Relaxed surfaces of MgSiN2 (Pna21)

Miller indices refer to the conventional cell with roughly a = 10.4 Å, b = 5.1 Å, c = 6.5 Å. A slab's termination, or an adsorbate's site, needn't be the most stable one. Unless it was free, the lattice is the bulk crystal's, which may come from another functional.

A (100) slab (8 Mg, 16 N and 8 Si atoms), relaxed in r2SCAN:
32
Lattice="5.0106 0 0 0 6.4887 0 0 0 23.3591" pbc="T T F"
N 1.416 2.261 7.234
Mg 3.398 2.387 7.318
N 1.698 5.86 7.672
Si 3.315 5.729 7.858
N 4.223 0.622 7.971
Mg 0.986 4.003 8.043
Si 0.968 0.898 8.077
N 3.889 4.206 8.279
N 1.131 1.011 9.868
Mg 4.063 0.851 10.075
Si 4.118 4.027 10.054
N 0.819 3.852 10.176
Si 1.585 2.425 10.749
N 3.316 2.639 10.663
Mg 1.538 5.689 10.729
N 3.635 5.477 10.892
N 1.13 2.233 12.467
Mg 4.043 2.445 12.63
Si 4.091 5.67 12.61
N 0.81 5.883 12.696
N 3.324 0.608 13.184
Si 1.612 0.783 13.305
Mg 1.558 4.095 13.285
N 3.637 4.256 13.491
N 1.384 0.962 15.081
Mg 3.491 0.758 15.317
Si 3.473 4.142 15.282
N 1.718 3.867 15.388
Si 0.809 2.485 15.501
N 4.203 2.616 15.687
Mg 0.893 5.632 16.042
N 3.921 5.505 16.125

A (010) slab (24 Mg, 48 N and 24 Si atoms), relaxed in r2SCAN:
96
Lattice="6.4887 0 0 0 10.5276 0 0 0 27.7454" pbc="T T F"
N 2.592 1.32 7.244
N 0.633 4.162 7.227
Mg 2.418 3.339 7.529
Mg 0.712 0.995 7.593
Mg 2.516 9.045 7.564
N 4.192 4.517 7.749
N 5.443 1.891 7.774
Mg 0.84 5.997 7.774
Si 4.109 6.15 7.82
N 5.525 7.098 7.915
N 4.319 9.745 7.909
Si 4.012 0.992 8.036
Si 5.748 3.582 7.961
Si 5.627 8.785 7.988
N 2.66 6.987 8.052
N 0.647 9.463 8.124
N 3.831 1.087 9.806
N 5.852 3.782 9.755
Si 2.431 7.012 9.853
Si 0.86 9.63 9.899
N 2.201 3.355 10.046
Mg 5.673 1.81 10.248
Mg 3.97 4.304 10.19
N 1.062 6.027 10.175
Mg 5.749 6.914 10.177
N 0.968 0.752 10.292
N 2.246 8.673 10.319
Mg 4.033 9.705 10.256
Si 2.419 1.707 10.507
Si 0.824 4.291 10.455
N 5.908 8.914 10.537
N 3.848 6.346 10.555
N 0.619 4.189 12.203
N 2.629 1.599 12.252
Si 4.049 6.2 12.31
Si 5.685 8.842 12.307
N 5.467 1.898 12.516
Mg 2.447 8.788 12.461
Mg 0.763 0.89 12.599
N 4.234 4.51 12.64
Mg 0.828 6.145 12.596
N 4.254 9.783 12.6
N 5.491 7.133 12.682
Si 4.058 0.972 12.944
Mg 2.426 3.511 12.887
Si 5.684 3.574 12.939
N 2.662 6.854 13.068
N 0.612 9.44 13.062
N 3.856 1.088 14.684
N 5.906 3.674 14.678
Si 2.44 6.953 14.807
Si 0.813 9.556 14.801
Mg 5.671 7.017 14.858
N 1.009 0.744 15.145
N 2.246 3.395 15.064
Mg 4.072 4.383 15.15
N 0.99 6.017 15.106
Mg 4.008 9.638 15.146
N 2.222 8.63 15.23
Mg 5.691 1.74 15.285
Si 2.44 1.686 15.439
Si 0.804 4.327 15.436
N 3.863 6.339 15.543
N 5.873 8.928 15.494
N 2.664 1.613 17.208
N 0.603 4.181 17.19
Si 5.664 8.82 17.239
Si 4.068 6.236 17.29
N 5.491 1.855 17.427
Mg 0.788 0.823 17.49
Mg 2.429 8.718 17.497
N 4.213 9.776 17.454
Mg 2.505 3.614 17.569
N 4.306 4.5 17.57
Mg 0.725 6.223 17.555
N 5.445 7.173 17.7
Si 4.104 0.897 17.846
Si 5.676 3.515 17.893
N 0.587 9.441 17.939
N 2.607 6.746 17.991
N 3.891 1.065 19.622
N 5.905 3.54 19.694
Si 0.767 9.536 19.709
N 1.075 0.782 19.836
Si 2.382 1.743 19.757
N 2.281 3.429 19.83
Si 2.504 6.946 19.784
Si 0.864 4.378 19.926
Mg 4.084 4.531 19.972
N 0.948 6.011 19.997
N 2.199 8.637 19.972
Mg 5.76 1.482 20.181
Mg 5.662 7.189 20.216
Mg 3.956 9.532 20.152
N 3.877 6.365 20.518
N 5.836 9.208 20.501

A (001) slab (16 Mg, 32 N and 16 Si atoms), relaxed in r2SCAN with the first 28 atoms held:
64
Lattice="5.0106 0 0 0 10.5276 0 0 0 26.0733" pbc="T T F"
Si 3.432 1.684 10.606
Mg 0.979 3.522 10.619
Si 4.084 6.948 10.606
Mg 1.526 8.786 10.619
N 1.702 1.578 10.812
N 0.804 6.842 10.812
N 4.207 1.105 12.035
N 3.308 6.369 12.035
Si 0.931 0.967 12.234
Mg 3.541 4.335 12.221
Si 1.574 6.231 12.234
Mg 3.975 9.599 12.221
N 1.34 4.501 12.425
N 1.166 9.765 12.425
N 1.387 1.888 13.649
N 1.119 7.151 13.649
Mg 3.484 1.742 13.863
Si 0.926 3.58 13.851
Mg 4.032 7.006 13.863
Si 1.579 8.843 13.851
N 4.207 3.686 14.056
N 3.309 8.949 14.056
N 1.702 4.159 15.279
N 0.803 9.423 15.279
Mg 1.036 0.929 15.465
Si 3.436 4.297 15.479
Mg 1.47 6.193 15.465
Si 4.079 9.561 15.479
N 1.403 1.847 7.161
N 1.102 7.111 7.161
Mg 3.434 1.771 7.332
Mg 4.082 7.035 7.332
N 4.226 3.675 7.578
N 3.29 8.939 7.578
Si 0.838 3.298 7.662
Si 1.667 8.561 7.662
N 1.718 4.181 8.8
N 0.787 9.445 8.8
Mg 1.101 0.886 8.934
Mg 1.404 6.15 8.934
Si 3.459 4.315 8.979
Si 4.057 9.578 8.979
N 3.83 0.771 9.163
N 3.686 6.035 9.163
N 3.891 3.382 10.405
N 3.625 8.646 10.405
N 3.855 0.769 15.659
N 3.661 6.032 15.659
N 3.904 3.384 16.906
N 3.612 8.648 16.906
Si 3.483 1.697 17.098
Mg 1.024 3.483 17.14
Si 4.032 6.961 17.098
Mg 1.482 8.747 17.14
N 1.749 1.604 17.296
N 0.756 6.868 17.296
Si 0.887 0.664 18.405
Si 1.618 5.928 18.405
N 4.272 1.037 18.481
N 3.244 6.301 18.481
Mg 4.003 4.418 18.778
Mg 3.513 9.681 18.778
N 1.043 4.491 18.925
N 1.462 9.755 18.925

A (110) slab (24 Mg, 48 N and 24 Si atoms), relaxed in r2SCAN:
96
Lattice="6.4887 0 0 0 11.6592 0 0 0 27.3921" pbc="T T F"
N 0.724 2.461 7.216
Mg 3.921 8.215 7.444
N 2.194 7.11 7.476
Mg 2.423 1.451 7.634
N 4.268 2.442 7.76
N 5.792 7.405 7.813
Si 0.87 8.042 7.78
Si 5.874 1.853 7.909
Mg 0.859 4.365 7.904
N 3.819 10.14 8.017
Si 4.102 3.907 8.543
N 0.958 9.583 8.466
N 5.481 4.771 8.934
Mg 5.605 10.355 8.876
Si 2.48 10.291 9.004
N 2.589 4.336 9.101
N 5.907 0.794 9.229
Si 5.622 6.532 9.286
N 2.236 0.376 9.385
Mg 2.479 6.403 9.356
Mg 4.05 0.991 10.128
N 4.239 7.099 10.145
Si 0.855 0.987 10.218
N 0.593 6.671 10.218
N 2.644 9.497 10.599
N 1.011 2.644 10.78
Si 2.386 3.681 10.758
Mg 0.784 8.676 10.759
Mg 5.757 3.724 10.89
Si 4.049 8.613 11.022
N 5.457 9.642 10.997
N 3.869 2.841 11.113
N 0.619 0.137 11.712
N 2.22 5.036 11.857
Si 0.806 6.089 11.853
Mg 4.038 6.066 12.024
Mg 2.438 10.898 12.073
Si 5.679 10.941 12.142
N 4.25 0.311 12.186
N 5.878 5.201 12.293
Si 4.062 1.988 12.671
N 3.861 8.008 12.661
Mg 0.803 1.862 12.812
N 1.005 7.526 12.824
N 5.471 2.641 13.455
Mg 5.689 8.271 13.546
N 2.646 2.231 13.626
Si 2.428 8.19 13.583
Mg 2.445 4.281 13.846
Si 5.672 4.362 13.809
N 5.89 10.321 13.767
N 2.227 9.91 13.937
N 4.249 5.026 14.568
Mg 4.047 10.69 14.58
N 0.616 4.544 14.731
Si 0.817 10.564 14.722
N 2.634 7.35 15.099
N 1.005 0.582 15.206
Si 2.434 1.611 15.25
Mg 5.682 1.654 15.319
Mg 0.794 6.486 15.369
Si 4.05 6.463 15.539
N 5.464 7.515 15.535
N 3.864 0.755 15.68
N 0.624 9.711 16.279
N 2.213 2.91 16.395
Si 0.805 3.938 16.37
Mg 2.513 8.827 16.502
Mg 4.028 3.876 16.633
Si 5.631 8.871 16.634
N 4.256 9.907 16.612
N 5.888 3.054 16.793
N 0.995 5.453 17.247
N 3.838 5.881 17.174
Si 4.099 11.565 17.174
Mg 0.806 11.561 17.264
N 5.48 0.516 18.007
Mg 5.724 6.149 18.036
Si 2.377 6.02 18.106
N 2.662 0.099 18.163
N 5.833 8.216 18.292
Si 5.724 2.26 18.388
Mg 2.36 2.196 18.516
N 2.237 7.781 18.458
Si 0.858 8.644 18.849
N 4.202 2.969 18.926
N 0.575 2.411 19.375
Mg 4.103 8.187 19.489
Si 2.629 10.698 19.483
Si 4.114 4.51 19.612
N 2.548 5.147 19.579
N 1.024 10.11 19.632
Mg 5.668 11.101 19.758
Mg 0.677 4.336 19.948
N 5.439 5.442 19.916
N 3.968 10.09 20.176
